Relaxed structures: P63mc InN(11-20) on C2/m AlNbO4(001)

2 cells of InN(11-20) on 3 of AlNbO4(001), with [1-10-1] along [1-30]; the film is strained by −1.3% and −1.6% in the plane and +1.4% along its normal. The learned potential PET-MAD placed the film on the substrate, for up to three pairs of terminations. DFT then relaxed up to 6 Å on each side of the interface, with the rest of the substrate held and the rest of the film rigid, and the same atoms of each slab alone.

The interface (18 Al, 52 In, 52 N, 18 Nb and 72 O atoms), relaxed in r2SCAN+rVV10:
212
Lattice="-5.6323 -6.0536 0 5.6323 -6.0536 0 0 0 53.76" pbc="T T F"
O -1.879 -10.065 6.633
O 1.876 -10.065 6.633
O -0.001 -4.011 6.633
O -3.755 -7.833 6.766
O 0 -7.834 6.766
O 3.755 -7.834 6.766
O -1.877 -6.278 6.889
O 1.878 -6.278 6.889
O 0 -0.225 6.889
Al -1.877 -8.267 7.014
Al 1.878 -8.267 7.014
Al 0.001 -2.213 7.014
Nb -3.755 -5.75 7.28
Nb -0.001 -5.75 7.28
Nb 3.754 -5.75 7.28
O -1.879 -8.369 8.803
O 1.876 -8.369 8.803
O -0.001 -2.315 8.803
O -3.756 -5.618 9.069
O -0.001 -5.618 9.069
O 3.754 -5.618 9.069
Nb -1.88 -8.224 10.586
Nb 1.875 -8.224 10.586
Nb -0.003 -2.171 10.586
O -3.756 -7.699 10.784
O -0.002 -7.699 10.784
O 3.753 -7.699 10.784
Al -3.755 -5.762 10.919
Al 0 -5.762 10.919
Al 3.755 -5.762 10.919
O -1.877 -6.107 11.142
O 1.878 -6.106 11.142
O 0.001 -0.053 11.142
O -1.879 -9.992 11.174
O 1.876 -9.992 11.174
O -0.001 -3.939 11.174
O -1.877 -8.058 12.869
O 1.877 -8.058 12.869
O -3.755 -5.881 12.9
O 0 -5.881 12.9
O 3.755 -5.881 12.9
O 0 -2.005 12.869
Al -1.877 -6.231 13.11
Al 1.877 -6.231 13.11
Al 0 -0.178 13.11
O 0 -10.35 13.278
O -1.877 -4.296 13.278
O 1.877 -4.296 13.278
Nb -1.877 -9.824 13.485
Nb 1.877 -9.824 13.485
Nb 0 -3.77 13.485
O -1.877 -6.386 14.937
O 1.877 -6.386 14.937
O 0 -0.332 14.937
O -1.877 -9.683 15.273
O 1.877 -9.683 15.273
O 0 -3.629 15.273
Nb -1.877 -6.245 16.724
Nb 1.877 -6.245 16.724
Nb 0 -0.191 16.724
O -3.755 -5.719 16.931
O 0 -5.719 16.931
O 3.755 -5.719 16.931
Al -1.877 -9.837 17.099
Al 1.877 -9.837 17.099
Al 0 -3.784 17.099
O 0 -10.188 17.309
O -1.877 -8.01 17.34
O 1.877 -8.01 17.34
O -1.877 -4.134 17.309
O 1.877 -4.134 17.309
O 0 -1.957 17.34
O -1.885 -6.114 19.039
O 1.888 -6.038 18.984
O 1.878 -9.981 19.077
O -1.91 -9.932 19.08
O 0.035 -3.872 19.06
O -0.011 -0.043 19.051
Al -1.841 -4.274 19.234
Al -0.036 -10.317 19.256
O -0.003 -8.396 19.407
Al 1.879 -4.227 19.382
Nb 1.869 -7.84 19.499
O -1.891 -2.351 19.469
O 1.876 -2.275 19.589
Nb -0.015 -1.781 19.75
Nb -1.859 -7.843 19.77
O -1.521 -4.557 20.992
O -0.252 -10.502 21.059
O 1.767 -7.435 21.229
O 1.897 -4.267 21.32
O -0.17 -1.604 21.534
O -1.718 -7.715 21.564
O -3.699 -4.579 22.657
Nb -1.833 -4.425 22.724
Nb 0.07 -10.468 22.803
Al 1.866 -7.553 22.917
O 3.358 -8.454 23.181
Nb 1.858 -4.108 23.151
O -0.05 -3.554 23.323
O -1.746 -9.774 23.442
O 0.407 -8.435 23.399
Al -0.603 -1.736 23.444
Al -1.648 -7.809 23.561
O 1.899 -5.951 23.587
O 5.274 -6.02 23.626
O -3.521 -8.085 23.675
O -1.447 -5.978 23.655
N -0.753 -1.979 25.455
N -1.151 -8.047 25.554
N 1.839 -4.098 25.552
N -3.722 -4.035 25.61
In -1.725 -10.092 25.737
In 0.957 -8.222 25.693
In 1.365 -2.042 25.692
In -1.652 -3.862 25.822
In 4.062 -7.08 27.222
N 1.888 -7.118 27.291
In 1.218 -5.078 27.302
N -0.905 -11.115 27.378
N -3.742 -7.044 27.439
In -1.615 -7.04 27.373
In -4.387 -5.028 27.354
N -0.919 -5.031 27.412
N -0.915 -8.068 29.137
In 1.244 -8.068 29.136
N 1.877 -4.082 29.129
N -0.963 -1.986 29.093
In -1.602 -10.107 29.164
N -3.75 -4.054 29.174
In -1.604 -4.033 29.189
In 1.194 -2.042 29.163
N -0.928 -11.103 30.936
N -3.745 -7.098 30.935
In -1.59 -7.091 30.936
N 1.888 -7.098 30.935
In 4.042 -7.091 30.936
In -4.407 -5.056 30.935
In 1.225 -5.056 30.935
N -0.928 -5.049 30.936
In -1.59 -10.118 32.732
N -0.928 -8.076 32.732
In 1.225 -8.083 32.731
N -3.745 -4.072 32.73
In -1.59 -4.065 32.732
N 1.887 -4.072 32.73
N -0.928 -2.022 32.732
In 1.226 -2.029 32.731
N -0.928 -11.103 34.527
N -3.745 -7.098 34.526
In -1.59 -7.091 34.527
N 1.888 -7.098 34.526
In 4.042 -7.091 34.527
In -4.407 -5.056 34.526
In 1.225 -5.056 34.526
N -0.928 -5.049 34.527
In -1.59 -10.118 36.322
N -0.928 -8.076 36.322
In 1.225 -8.083 36.321
N -3.745 -4.072 36.321
In -1.59 -4.065 36.322
N 1.887 -4.072 36.321
N -0.928 -2.022 36.322
In 1.226 -2.029 36.321
N -0.928 -11.103 38.117
N -3.745 -7.098 38.116
In -1.59 -7.091 38.117
N 1.888 -7.098 38.116
In 4.042 -7.091 38.117
In -4.407 -5.056 38.116
In 1.225 -5.056 38.116
N -0.928 -5.049 38.117
In -1.59 -10.118 39.913
N -0.928 -8.076 39.913
In 1.225 -8.083 39.912
N -3.745 -4.072 39.912
In -1.59 -4.065 39.913
N 1.887 -4.072 39.912
N -0.928 -2.022 39.913
In 1.226 -2.029 39.912
N -0.928 -11.103 41.708
N -3.745 -7.098 41.707
In -1.59 -7.091 41.708
N 1.888 -7.098 41.707
In 4.042 -7.091 41.708
In -4.407 -5.056 41.707
In 1.225 -5.056 41.707
N -0.928 -5.049 41.708
In -1.598 -10.109 43.476
N -0.937 -8.066 43.511
In 1.218 -8.094 43.475
N -3.754 -4.083 43.511
In -1.598 -4.056 43.476
N 1.878 -4.083 43.511
N -0.938 -2.012 43.511
In 1.218 -2.04 43.475
N -0.925 -11.095 45.287
N -3.742 -7.109 45.286
In -1.59 -7.069 45.33
N 1.891 -7.109 45.286
In 4.042 -7.069 45.33
In -4.407 -5.08 45.332
In 1.226 -5.081 45.332
N -0.925 -5.041 45.287
In -1.724 -9.927 46.879
In 1.091 -8.279 46.877
In -1.724 -3.874 46.879
In 1.091 -2.225 46.877
N -0.932 -8.021 47.127
N -3.751 -4.132 47.131
N 1.881 -4.132 47.131
N -0.932 -1.968 47.127

The strained slab of P63mc InN(11-20) alone (52 In and 52 N atoms), relaxed in r2SCAN+rVV10:
104
Lattice="-5.6323 -6.0536 0 5.6323 -6.0536 0 0 0 35.84" pbc="T T F"
N -0.955 -8.02 7.113
N -3.772 -4.115 7.111
N 1.861 -4.115 7.111
N -0.955 -1.966 7.113
In -1.733 -9.938 7.337
In 1.083 -8.249 7.338
In -1.733 -3.885 7.337
In 1.083 -2.196 7.338
In -1.601 -7.068 8.912
In 4.031 -7.068 8.912
In -4.417 -5.065 8.911
In 1.215 -5.065 8.911
N -0.935 -11.092 8.952
N -3.751 -7.094 8.951
N 1.881 -7.094 8.951
N -0.935 -5.039 8.952
N -0.945 -8.058 10.738
N -3.761 -4.074 10.737
N 1.871 -4.074 10.737
N -0.945 -2.004 10.738
In -1.606 -10.103 10.757
In 1.21 -8.083 10.757
In -1.606 -4.049 10.757
In 1.21 -2.029 10.757
N -0.936 -11.094 12.535
N -3.753 -7.09 12.534
In -1.599 -7.083 12.535
N 1.879 -7.09 12.534
In 4.033 -7.083 12.535
In -4.415 -5.048 12.534
N -0.936 -5.041 12.535
In 1.217 -5.048 12.534
In -1.599 -10.11 14.33
N -0.936 -8.067 14.33
In 1.217 -8.074 14.329
N -3.753 -4.063 14.329
In -1.599 -4.056 14.33
N 1.879 -4.063 14.329
N -0.936 -2.014 14.33
In 1.217 -2.021 14.329
N -0.936 -11.094 16.126
N -3.753 -7.09 16.125
In -1.599 -7.083 16.126
N 1.879 -7.09 16.125
In 4.033 -7.083 16.126
In -4.415 -5.048 16.125
N -0.936 -5.041 16.126
In 1.217 -5.048 16.125
In -1.599 -10.11 17.921
N -0.936 -8.067 17.921
In 1.217 -8.074 17.92
N -3.753 -4.063 17.92
In -1.599 -4.056 17.921
N 1.879 -4.063 17.92
N -0.936 -2.014 17.921
In 1.217 -2.021 17.92
N -0.936 -11.094 19.716
N -3.753 -7.09 19.715
In -1.599 -7.083 19.716
N 1.879 -7.09 19.715
In 4.033 -7.083 19.716
In -4.415 -5.048 19.715
N -0.936 -5.041 19.716
In 1.217 -5.048 19.715
In -1.599 -10.11 21.511
N -0.936 -8.067 21.511
In 1.217 -8.074 21.51
N -3.753 -4.063 21.51
In -1.599 -4.056 21.511
N 1.879 -4.063 21.51
N -0.936 -2.014 21.511
In 1.217 -2.021 21.51
N -0.936 -11.094 23.307
N -3.753 -7.09 23.306
In -1.599 -7.083 23.307
N 1.879 -7.09 23.306
In 4.033 -7.083 23.307
In -4.415 -5.048 23.306
N -0.936 -5.041 23.307
In 1.217 -5.048 23.306
In -1.606 -10.101 25.075
N -0.946 -8.058 25.109
In 1.209 -8.085 25.074
N -3.762 -4.075 25.11
N 1.87 -4.075 25.11
In -1.606 -4.047 25.075
N -0.946 -2.004 25.109
In 1.209 -2.032 25.074
N -0.933 -11.087 26.885
N -3.75 -7.1 26.885
In -1.599 -7.061 26.928
N 1.882 -7.1 26.885
In 4.034 -7.061 26.928
In -4.415 -5.072 26.93
In 1.217 -5.072 26.93
N -0.933 -5.033 26.885
In -1.733 -9.919 28.478
In 1.083 -8.271 28.476
In -1.733 -3.865 28.478
In 1.083 -2.217 28.476
N -0.941 -8.013 28.725
N -3.759 -4.124 28.73
N 1.873 -4.124 28.73
N -0.941 -1.959 28.725
